Relaxed surfaces of KO2Zr10N9 (P-3m1)

Miller indices refer to the conventional cell with roughly a = 3.2 Å, c = 30.5 Å. A slab's termination, or an adsorbate's site, needn't be the most stable one. Unless it was free, the lattice is the bulk crystal's, which may come from another functional.

A (0001) slab (2 K, 18 N, 4 O and 20 Zr atoms), relaxed in r2SCAN:
44
Lattice="3.2228 0 0 0 5.582 0 0 0 46.0136" pbc="T T F"
K 0 0.071 7.795
O 0 1.835 9.819
O 1.611 4.695 9.761
Zr 0 3.716 10.901
Zr 1.611 0.944 10.968
N 1.611 2.814 12.128
N 0 5.569 12.14
Zr 0 1.87 13.562
Zr 1.611 4.653 13.562
N 0 0.005 14.981
N 1.611 2.796 14.979
Zr 1.611 0.935 16.305
Zr 0 3.726 16.308
N 0 1.864 17.547
N 1.611 4.657 17.547
Zr 0 0.004 18.965
Zr 1.611 2.795 18.964
N 0 1.863 20.366
N 1.611 4.654 20.366
Zr 1.611 0.931 21.684
Zr 0 3.721 21.684
N 0 0 23.007
N 1.611 2.791 23.007
Zr 0 1.86 24.33
Zr 1.611 4.652 24.33
N 1.611 0.928 25.648
N 0 3.719 25.648
Zr 1.611 2.787 27.049
Zr 0 5.578 27.049
N 1.611 0.927 28.466
N 0 3.716 28.467
Zr 0 1.856 29.708
Zr 1.611 4.647 29.706
N 1.611 2.786 31.033
N 0 5.577 31.035
Zr 1.611 0.921 32.452
Zr 0 3.72 32.452
N 1.611 2.804 33.874
N 0 5.559 33.885
Zr 0 1.847 35.046
Zr 1.611 4.657 35.113
O 1.611 0.956 36.194
O 0 3.678 36.253
K 1.611 2.72 38.219

A (01-12) slab (4 K, 36 N, 8 O and 40 Zr atoms), relaxed in r2SCAN:
88
Lattice="3.2228 0 0 0 30.961 0 0 0 29.0334" pbc="T T F"
Zr 0 24.678 8.024
N 1.611 26.2 8.432
Zr 0 11.09 8.674
N 1.611 23.413 8.996
N 1.611 12.59 9.103
Zr 0 27.478 9.18
N 1.611 9.789 9.59
K 0 0.149 9.812
Zr 0 13.967 9.878
O 1.611 28.883 9.87
Zr 0 22.399 10.174
N 1.611 15.484 10.385
Zr 1.611 25.164 10.6
Zr 0 8.801 10.786
O 1.611 2.151 10.968
Zr 1.611 11.527 11.227
Zr 0 16.867 11.161
N 1.611 21.225 11.183
N 0 26.721 11.205
Zr 0 3.342 11.741
N 1.611 18.35 11.737
N 0 23.905 11.71
N 0 13.057 11.838
N 1.611 7.634 11.856
Zr 1.611 28.099 11.903
N 1.611 4.741 12.233
N 0 10.265 12.332
Zr 0 19.942 12.281
Zr 1.611 14.51 12.542
O 0 29.42 12.595
Zr 0 6.312 12.903
Zr 1.611 22.741 12.865
K 1.611 0.459 13.066
N 0 16.009 13.103
Zr 0 25.633 13.328
Zr 1.611 9.189 13.508
O 0 2.539 13.663
Zr 1.611 17.451 13.844
N 0 21.654 13.938
N 1.611 27.173 13.937
Zr 0 12.015 13.955
Zr 1.611 3.975 14.368
N 0 18.938 14.41
N 1.611 24.439 14.463
N 0 8.031 14.57
N 1.611 13.532 14.624
Zr 0 28.496 14.666
N 0 5.298 15.096
N 1.611 10.816 15.096
Zr 1.611 20.455 15.078
Zr 0 15.02 15.19
O 1.611 29.931 15.371
Zr 0 23.282 15.525
Zr 1.611 6.837 15.705
N 1.611 16.461 15.931
K 0 1.051 15.967
Zr 1.611 26.159 16.13
Zr 0 9.73 16.169
O 1.611 3.05 16.438
Zr 0 17.961 16.492
N 1.611 22.206 16.701
Zr 1.611 12.529 16.752
N 0 27.729 16.8
Zr 0 4.372 17.13
N 1.611 19.413 17.196
N 0 24.837 17.178
N 1.611 8.565 17.323
N 0 14.121 17.296
Zr 1.611 29.129 17.292
N 1.611 5.75 17.828
Zr 0 20.943 17.807
N 0 11.246 17.85
Zr 1.611 15.604 17.872
O 0 30.32 18.065
Zr 1.611 23.67 18.247
Zr 0 7.307 18.434
N 0 16.986 18.648
Zr 1.611 10.071 18.859
K 1.611 1.36 19.222
O 0 3.587 19.163
Zr 1.611 18.503 19.156
N 0 22.681 19.444
Zr 1.611 4.992 19.854
N 0 19.881 19.93
N 0 9.057 20.038
Zr 1.611 21.38 20.359
N 0 6.27 20.601
Zr 1.611 7.792 21.01

A (01-11) slab (4 K, 36 N, 8 O and 40 Zr atoms), relaxed in r2SCAN with the first 39 atoms held:
88
Lattice="3.2228 0 0 -1.6114 30.5812 0 0 0 28.7192" pbc="T T F"
Zr 0 6.093 11.979
N 0 26.498 11.978
Zr 1.611 14.267 12.165
N 0 23.683 12.236
O 0 2.263 12.33
Zr 0 19.697 12.601
Zr 1.611 8.915 12.655
Zr 1.611 27.76 12.796
N 0 15.673 12.97
Zr 1.611 3.585 13.143
Zr 0 11.649 13.339
Zr 1.611 22.431 13.285
O 0 29.083 13.609
N 0 7.662 13.704
Zr 1.611 17.079 13.775
N 0 4.847 13.962
Zr 0 25.253 13.96
N 1.611 13.125 14.138
N 0 21.276 14.325
K 0 0.509 14.36
N 1.611 10.324 14.394
N 0 18.475 14.582
Zr 1.611 6.347 14.759
N 1.611 26.753 14.757
Zr 0 14.521 14.944
N 1.611 23.938 15.015
O 1.611 2.517 15.11
Zr 0 9.17 15.434
Zr 1.611 19.952 15.38
Zr 0 28.015 15.576
N 1.611 15.927 15.749
Zr 0 3.84 15.923
Zr 1.611 11.903 16.118
Zr 0 22.685 16.064
O 1.611 29.338 16.389
N 1.611 7.917 16.483
Zr 0 17.334 16.555
N 1.611 5.102 16.741
Zr 1.611 25.508 16.74
K 0 0.959 7.778
Zr 0 11.199 8.035
N 1.611 12.662 8.594
Zr 0 24.713 8.629
N 1.611 9.814 8.826
N 1.611 26.201 9.164
O 1.611 2.28 9.496
Zr 0 13.989 9.487
N 1.611 23.371 9.494
Zr 0 8.715 9.935
Zr 0 27.436 9.98
N 1.611 15.456 10.131
Zr 0 3.304 10.486
Zr 1.611 11.409 10.6
Zr 0 22.273 10.593
O 1.611 28.709 10.861
N 1.611 7.488 10.951
N 1.611 4.609 11.143
Zr 0 16.737 11.079
Zr 1.611 24.996 11.226
K 1.611 0.168 11.256
N 0 12.879 11.349
N 1.611 21.047 11.542
N 0 10.056 11.588
N 1.611 18.159 11.834
N 0 13.444 16.884
N 1.611 21.546 17.131
N 0 10.567 17.178
N 1.611 18.721 17.369
Zr 0 6.624 17.491
N 0 26.991 17.525
K 1.611 0.858 17.606
Zr 1.611 14.865 17.641
N 0 24.116 17.771
O 0 2.921 17.96
Zr 1.611 9.353 18.118
Zr 0 20.191 18.12
Zr 1.611 28.344 18.262
N 0 16.145 18.589
Zr 1.611 4.258 18.699
Zr 1.611 22.888 18.781
O 0 29.301 19.066
N 0 8.252 19.219
Zr 1.611 17.612 19.232
N 0 5.439 19.594
N 0 21.788 19.89
Zr 1.611 6.927 20.105
N 0 18.94 20.127
Zr 1.611 20.398 20.683

A (01-13) slab (4 K, 36 N, 8 O and 40 Zr atoms), relaxed in r2SCAN with the first 39 atoms held:
88
Lattice="3.2228 0 0 -1.6114 31.5837 0 0 0 28.6555" pbc="T T F"
Zr 0 8.714 12.062
O 0 29.475 12.143
Zr 1.611 11.525 12.254
N 1.611 18.464 12.276
K 0 0 12.528
N 0 13.12 12.78
Zr 0 20.058 12.802
O 1.611 2.109 12.913
Zr 1.611 22.87 12.994
Zr 0 25.767 13.162
N 1.611 7.666 13.315
Zr 1.611 14.636 13.328
Zr 0 3.554 13.481
N 0 10.408 13.526
N 1.611 27.384 13.683
N 0 16.162 13.873
N 1.611 4.94 14.064
N 0 21.916 14.221
Zr 0 28.77 14.266
Zr 1.611 17.688 14.419
N 1.611 24.658 14.432
Zr 0 6.557 14.584
Zr 1.611 9.454 14.753
O 1.611 30.215 14.834
Zr 0 12.265 14.945
N 0 19.204 14.967
K 1.611 0.74 15.219
N 1.611 13.86 15.471
Zr 1.611 20.798 15.493
O 0 2.848 15.604
Zr 0 23.61 15.685
Zr 1.611 26.507 15.853
N 0 8.405 16.006
Zr 0 15.376 16.019
Zr 1.611 4.293 16.172
N 1.611 11.147 16.217
N 0 28.124 16.374
N 1.611 16.902 16.565
N 0 5.68 16.755
Zr 0 24.326 8.01
N 1.611 25.887 8.273
N 0 9.123 8.469
Zr 0 27.229 8.904
N 1.611 23.151 9.094
Zr 1.611 8.155 9.348
K 0 30.917 9.305
O 1.611 28.694 9.463
Zr 0 10.858 9.681
N 1.611 12.433 10.035
O 0 1.455 10.267
Zr 0 22.251 10.364
Zr 1.611 25.051 10.519
N 0 7.012 10.644
Zr 0 13.871 10.734
N 1.611 9.694 10.816
Zr 1.611 2.726 10.906
N 0 26.667 10.979
N 1.611 15.431 11.137
N 0 4.159 11.285
N 1.611 21.222 11.517
Zr 1.611 28.1 11.563
N 0 23.903 11.744
Zr 1.611 5.792 11.796
Zr 0 16.902 11.825
Zr 1.611 29.559 16.824
N 1.611 22.669 16.938
Zr 0 18.404 17.083
N 0 25.318 17.115
Zr 1.611 7.302 17.23
Zr 0 10.171 17.517
Zr 1.611 13.104 17.544
O 0 30.816 17.469
N 1.611 19.916 17.663
Zr 0 21.505 18.144
N 0 14.612 18.193
O 1.611 3.652 18.279
Zr 1.611 24.282 18.325
K 0 1.436 18.369
Zr 1.611 16.156 18.617
N 1.611 9.137 18.675
Zr 0 5.113 18.834
N 0 17.624 19.299
N 1.611 6.43 19.496
N 0 23.388 19.605
Zr 1.611 19.176 19.69
Zr 0 7.981 19.764
N 0 20.623 20.338
Zr 1.611 22.167 20.634

A (10-10) slab (4 K, 36 N, 8 O and 40 Zr atoms), relaxed in r2SCAN with the first 44 atoms held:
88
Lattice="3.2228 0 0 0 30.4536 0 0 0 29.515" pbc="T T F"
Zr 1.611 3.174 12.432
Zr 1.611 8.526 12.432
Zr 1.611 13.9 12.432
N 1.611 17.87 12.432
N 1.611 20.683 12.432
Zr 1.611 24.677 12.432
O 1.611 28.523 12.432
K 0 0 13.362
N 0 4.356 13.362
N 0 7.183 13.362
Zr 0 11.186 13.362
N 0 15.227 13.362
Zr 0 19.268 13.362
N 0 23.271 13.362
N 0 26.098 13.362
O 1.611 1.931 14.292
Zr 1.611 5.777 14.292
N 1.611 9.771 14.292
N 1.611 12.583 14.292
Zr 1.611 16.554 14.292
Zr 1.611 21.928 14.292
Zr 1.611 27.28 14.292
Zr 0 3.174 15.223
Zr 0 8.526 15.223
Zr 0 13.9 15.223
N 0 17.87 15.223
N 0 20.683 15.223
Zr 0 24.677 15.223
O 0 28.523 15.223
K 1.611 0 16.153
N 1.611 4.356 16.153
N 1.611 7.183 16.153
Zr 1.611 11.186 16.153
N 1.611 15.227 16.153
Zr 1.611 19.268 16.153
N 1.611 23.271 16.153
N 1.611 26.098 16.153
O 0 1.931 17.083
Zr 0 5.777 17.083
N 0 9.771 17.083
N 0 12.583 17.083
Zr 0 16.554 17.083
Zr 0 21.928 17.083
Zr 0 27.28 17.083
Zr 0 11.254 8.037
N 1.611 9.8 8.694
N 1.611 12.655 8.728
O 1.611 2.312 8.752
Zr 0 3.15 9.68
Zr 0 8.603 9.696
Zr 0 13.888 9.742
K 1.611 30.416 9.777
Zr 0 24.631 9.853
N 1.611 15.287 10.526
N 1.611 26.066 10.543
N 1.611 4.406 10.582
N 1.611 7.278 10.575
Zr 1.611 11.216 10.61
N 1.611 23.207 10.59
O 0 1.963 11.386
Zr 0 5.825 11.448
N 0 9.771 11.473
N 0 12.605 11.494
Zr 0 27.247 11.461
Zr 0 16.485 11.584
Zr 0 22.012 11.595
Zr 1.611 8.442 17.92
Zr 1.611 13.969 17.931
N 1.611 17.849 18.021
N 1.611 20.683 18.042
Zr 1.611 3.207 18.054
Zr 1.611 24.629 18.067
O 1.611 28.491 18.129
N 0 7.247 18.925
Zr 0 19.238 18.905
N 0 23.176 18.94
N 0 26.048 18.933
N 0 4.388 18.972
N 0 15.167 18.989
K 0 0.037 19.738
Zr 1.611 5.822 19.662
Zr 1.611 16.565 19.773
Zr 1.611 21.851 19.819
Zr 1.611 27.303 19.835
N 0 17.799 20.787
N 0 20.653 20.821
O 0 28.141 20.763
Zr 1.611 19.2 21.478

A (01-13) slab (4 K, 36 N, 8 O and 40 Zr atoms), relaxed in r2SCAN with the first 53 atoms held:
88
Lattice="3.2228 0 0 -1.6114 31.5837 0 0 0 30.4379" pbc="T T F"
Zr 0 8.714 12.062
O 0 29.475 12.143
Zr 1.611 11.525 12.254
N 1.611 18.464 12.276
K 0 0 12.528
N 0 13.12 12.78
Zr 0 20.058 12.802
O 1.611 2.109 12.913
Zr 1.611 22.87 12.994
Zr 0 25.767 13.162
N 1.611 7.666 13.315
Zr 1.611 14.636 13.328
Zr 0 3.554 13.481
N 0 10.408 13.526
N 1.611 27.384 13.683
N 0 16.162 13.873
N 1.611 4.94 14.064
N 0 21.916 14.221
Zr 0 28.77 14.266
Zr 1.611 17.688 14.419
N 1.611 24.658 14.432
Zr 0 6.557 14.584
Zr 1.611 9.454 14.753
O 1.611 30.215 14.834
Zr 0 12.265 14.945
N 0 19.204 14.967
K 1.611 0.74 15.219
N 1.611 13.86 15.471
Zr 1.611 20.798 15.493
O 0 2.848 15.604
Zr 0 23.61 15.685
Zr 1.611 26.507 15.853
N 0 8.405 16.006
Zr 0 15.376 16.019
Zr 1.611 4.293 16.172
N 1.611 11.147 16.217
N 0 28.124 16.374
N 1.611 16.902 16.565
N 0 5.68 16.755
N 1.611 22.656 16.912
Zr 1.611 29.51 16.957
Zr 0 18.428 17.11
N 0 25.398 17.123
Zr 1.611 7.297 17.276
Zr 0 10.194 17.444
O 0 30.955 17.525
Zr 1.611 13.005 17.636
N 1.611 19.944 17.658
K 0 1.48 17.91
N 0 14.6 18.162
Zr 0 21.538 18.184
O 1.611 3.588 18.295
Zr 1.611 24.349 18.376
Zr 0 24.259 8.007
N 1.611 25.814 8.259
K 0 30.6 8.676
Zr 0 27.145 8.891
N 1.611 23.106 9.103
O 1.611 28.616 9.416
Zr 0 10.871 9.785
N 1.611 12.419 10.085
Zr 0 22.222 10.374
Zr 1.611 25.02 10.524
Zr 0 13.885 10.745
N 1.611 9.634 10.801
N 0 26.65 10.982
N 1.611 15.448 11.122
N 1.611 21.206 11.526
Zr 1.611 28.106 11.541
N 0 23.89 11.744
Zr 0 16.894 11.823
Zr 1.611 16.169 18.615
N 1.611 9.176 18.69
Zr 0 4.928 18.905
N 0 11.851 18.91
N 0 17.616 19.315
N 1.611 6.41 19.446
N 0 23.428 19.637
Zr 1.611 19.18 19.692
Zr 0 8.042 19.912
Zr 1.611 10.83 20.072
N 0 20.644 20.354
Zr 1.611 22.193 20.653
O 0 4.529 20.99
N 0 9.941 21.344
Zr 1.611 5.866 21.5
N 0 7.214 22.165
Zr 1.611 8.785 22.423
